Relaxed point defects in LaCo12B6 (R-3m)

Each is one defect in a periodic cell, named by the atoms that it adds and removes. Nearby atoms may have rearranged, and its site needn't be the most stable one. Unless it was free, the lattice is the bulk crystal's, which may come from another functional.

One interstitial H atom (B12Co24HLa2, net moment 19.1 μB), relaxed in r2SCAN with the lattice free:
39
Lattice="4.719 -2.7245 -9.8998 0 0 -14.8497 0 5.449 19.7996" pbc="T T T"
Co 3.418 -1.931 -20.106
B 2.102 -1.171 -17.689
B 2.651 -1.488 -14.595
Co 2.988 0.306 -13.65
Co 3.394 -1.917 -12.704
Co 1.305 -0.711 -12.122
Co 3.455 0.043 -11.178
B 2.089 -1.163 -10.249
Co 1.305 0.794 -10.206
Co 3 -0.229 -8.7
B 2.622 1.554 -7.789
La 0.002 0.041 -7.459
B 2.64 -1.481 -7.144
Co 2.994 0.307 -6.228
Co 1.316 -0.717 -4.718
B 2.072 1.237 -4.696
Co 0.002 1.559 -4.718
Co 3.457 0.048 -3.75
Co 1.736 3.03 -3.75
Co 1.329 0.808 -2.804
B 0.002 2.466 -2.839
H 0.002 0.041 -2.238
Co 3.419 2.014 -2.222
Co 2.996 -0.225 -1.278
Co 1.269 2.767 -1.278
B 2.635 1.561 -0.349
La 0.002 0.041 0.059
B 0.002 3.1 0.254
Co 1.724 2.495 1.2
Co 0.002 3.958 2.146
Co 0.002 1.545 2.728
B 2.084 1.243 2.755
Co 1.73 3.031 3.671
B 0.002 2.45 4.601
Co 3.407 2.007 5.182
Co 1.267 2.773 6.15
B 0.002 3.087 7.705
Co 1.728 2.5 8.621
Co 0.002 3.986 9.594
